AgHg2TlTe4 (I-42m)

This crystal was built from AgHg2InTe4 (I-42m; itself a constructed crystal) by replacing In by Tl.

r2SCAN: meta-GGA DFT (our DFT code), gave the structure
PBEsol: plane-wave DFT (our DFT code), relaxed for itself

Computing times, on virtual CPUs of a shared AMD EPYC server
Method | k-points | One run
r2SCAN (our DFT code) | 5×5×5 | 1.8 min on 1 CPU
PBEsol (our DFT code) | 5×5×5 | 60 s on 1 CPU
LAK (VASP) | 5×5×5 | not given
MS0 (VASP) | 5×5×5 | not given
ωB97X (VASP) | 3×3×3 | not given
One run is the wall time to compute the 8-atom cell from scratch, at fixed geometry with those k-points, plus any analysis of its bands, orbitals and charges, which differs between methods.

For the thermal conductivity, force constants were fitted to randomly displaced supercells, with k-meshes of their own, for the phonons' Boltzmann equation with three-phonon, four-phonon and isotope scattering. The crystal is perfect, ordered and at its 0 K volume, and conduction and scattering by electrons are left out. With r2SCAN or PBEsol, half of about 90 measured crystals came within a fifth and nine in ten within a factor of 2, not counting the softest and most anharmonic, for which no value is given. Heat that tunnels between modes is added, by Wigner's formula. Where a gap was too narrow for Born charges, long-range dipole forces are left out, which in tests changed a value by up to about 10%. A learned potential lacks long-range dipole forces, and is typically 10 to 25% from DFT.

The crystal is tetragonal (I-42m). Its primitive cell in extended XYZ format, in Å:
8
Lattice="-3.2825 3.2825 6.5701 3.2825 -3.2825 6.5701 3.2825 3.2825 -6.5701" pbc="T T T"
Ag 0 0 0
Tl 0 0 6.57
Te -1.69 1.69 8.206
Te 1.69 1.69 4.934
Te 1.69 -1.69 8.206
Te 1.592 1.592 -1.636
Hg 3.282 0 3.285
Hg 0 3.282 3.285

Method | Formation energy (eV/atom) | Volume per atom (Å³) | Mean lattice thermal conductivity at 300 K (W/(m K)) | Bulk modulus (GPa)
r2SCAN | −0.183 | 35.39 | 1.009 | n/a
PBEsol | −0.105 | 34.30 | 1.563 | 41

It has no band gap in r2SCAN. ωB97X typically makes a semiconductor's gap 4.2 eV too wide. The hybrid ωB97X in the program VASP disagrees on the band gap, giving 3.49 eV.

At 0 K, r2SCAN finds no imaginary vibration at the zone centre.